Relaxed crystal structures

Re4Te3S5 (R3m), relaxed in r2SCAN+rVV10:
{"group": "R3m", "cell": {"a": 6.933, "c": 17.595}, "sites": [["Re", "3a", 0, 0, 0.903], ["Re", "9b", 0.8651, 0.1349, 0.0309], ["S", "3a", 0, 0, 0.1248], ["S", "9b", 0.1773, 0.8227, 0.9553], ["S", "3a", 0, 0, 0.6414], ["Te", "9b", 0.1664, 0.8336, 0.4598]]}

Re4Te5S3 (R3m), relaxed in r2SCAN+rVV10:
{"group": "R3m", "cell": {"a": 7.219, "c": 17.615}, "sites": [["Re", "3a", 0, 0, 0.904], ["Re", "9b", 0.8684, 0.1316, 0.033], ["Te", "3a", 0, 0, 0.1478], ["S", "9b", 0.1698, 0.8302, 0.9597], ["Te", "3a", 0, 0, 0.6273], ["Te", "9b", 0.1718, 0.8282, 0.4574]]}

TcTeS (F-43m), relaxed in r2SCAN+rVV10:
{"group": "F-43m", "cell": {"a": 10.077}, "sites": [["Tc", "16e", 0.4028, 0.4028, 0.4028], ["S", "16e", 0.6283, 0.6283, 0.6283], ["Te", "16e", 0.1282, 0.1282, 0.1282]]}

Re4As6S3 (R3m), relaxed in r2SCAN+rVV10:
{"group": "R3m", "cell": {"a": 6.987, "c": 17.165}, "sites": [["Re", "3a", 0, 0, 0.901], ["Re", "9b", 0.8673, 0.1327, 0.032], ["As", "3a", 0, 0, 0.1409], ["S", "9b", 0.176, 0.824, 0.9567], ["As", "3a", 0, 0, 0.5003], ["As", "3a", 0, 0, 0.6422], ["As", "9b", 0.1906, 0.8094, 0.4521]]}

WTeS (Cmc21), relaxed in r2SCAN+rVV10:
{"group": "Cmc2_1", "cell": {"a": 3.351, "b": 13.647, "c": 5.721}, "sites": [["W", "4a", 0, 0.2497, 0.3333], ["Te", "4a", 0, 0.3926, -0.0007], ["S", "4a", 0, 0.1445, 0.0001]]}

W3Te2S4 (C2), relaxed in r2SCAN+rVV10:
{"group": "C2", "cell": {"a": 9.828, "b": 5.657, "c": 6.984, "beta": 102.99}, "sites": [["W", "2a", 0, 0.326, 0], ["W", "4c", 0.1637, 0.836, 0.0009], ["Te", "4c", 0.7126, -0.0014, 0.2872], ["S", "4c", 0.0353, -0.001, 0.2261], ["S", "4c", 0.3682, -0.0002, 0.2146]]}

W3TeS5 (C2/m), relaxed in r2SCAN+rVV10:
{"group": "C2/m", "cell": {"a": 5.576, "b": 9.665, "c": 13.053, "beta": 92.27}, "sites": [["W", "4i", 0.8498, 0, 0.2374], ["W", "8j", 0.3586, 0.1696, 0.2367], ["Te", "4i", 0.2042, 0, 0.3865], ["S", "4i", 0.1779, 0, 0.1225], ["S", "8j", 0.1997, 0.3328, 0.3549], ["S", "8j", 0.1782, 0.3336, 0.1173]]}

W3TeS5 (Pm), relaxed in r2SCAN+rVV10:
{"group": "Pm", "cell": {"a": 5.58, "b": 9.659, "c": 6.809, "beta": 104.81}, "sites": [["W", "1a", 0.339, 0, 0], ["W", "2c", 0.8276, 0.1699, -0.0042], ["W", "1b", 0.8349, 0.5, -0.0185], ["W", "2c", 0.3254, 0.3302, -0.0129], ["Te", "1a", 0.0881, 0, 0.2928], ["Te", "1b", 0.4013, 0.5, 0.6897], ["S", "1a", 0.9288, 0, 0.7724], ["S", "1b", 0.569, 0.5, 0.21], ["S", "2c", 0.0689, 0.3373, 0.2234], ["S", "2c", 0.9219, 0.3281, 0.7518], ["S", "2c", 0.5703, 0.1715, 0.2305], ["S", "2c", 0.4246, 0.1627, 0.7589]]}

W3TeS5 (Cmc21), relaxed in r2SCAN+rVV10:
{"group": "Cmc2_1", "cell": {"a": 3.236, "b": 13.204, "c": 16.641}, "sites": [["W", "4a", 0, 0.2658, 0.113], ["W", "4a", 0, 0.2326, 0.44], ["W", "4a", 0, 0.2511, 0.7765], ["Te", "4a", 0, 0.4148, -0.0009], ["S", "4a", 0, 0.1564, -0.0013], ["S", "4a", 0, 0.3612, 0.3373], ["S", "4a", 0, 0.1261, 0.323], ["S", "4a", 0, 0.3571, 0.6595], ["S", "4a", 0, 0.1224, 0.6743]]}
